Relaxed crystal structures

B18H16S2 (P21/c), relaxed in r2SCAN:
{"group": "P2_1/c", "cell": {"a": 6.673, "b": 9.999, "c": 13.333, "beta": 113.54}, "sites": [["B", "4e", 0.0477, 0.2514, 0.4638], ["B", "4e", 0.0639, 0.5726, 0.5259], ["B", "4e", 0.0747, 0.6424, 0.651], ["B", "4e", 0.1699, 0.6844, 0.1518], ["B", "4e", 0.2049, 0.6703, 0.027], ["B", "4e", 0.3176, 0.6563, 0.5172], ["B", "4e", 0.3233, 0.5796, 0.6381], ["B", "4e", 0.3313, 0.6936, 0.7347], ["B", "4e", 0.4185, 0.7471, 0.1389], ["H", "4e", 0.0414, 0.0936, 0.8107], ["H", "4e", 0.1349, 0.5847, 0.1906], ["H", "4e", 0.2302, 0.2133, 0.4951], ["H", "4e", 0.2234, 0.5673, 0.9879], ["H", "4e", 0.4035, 0.2009, 0.3336], ["H", "4e", 0.4198, 0.023, 0.1656], ["H", "4e", 0.4257, 0.6207, 0.4704], ["H", "4e", 0.4221, 0.6888, 0.831], ["S", "4e", 0.0299, 0.7939, 0.9158]]}
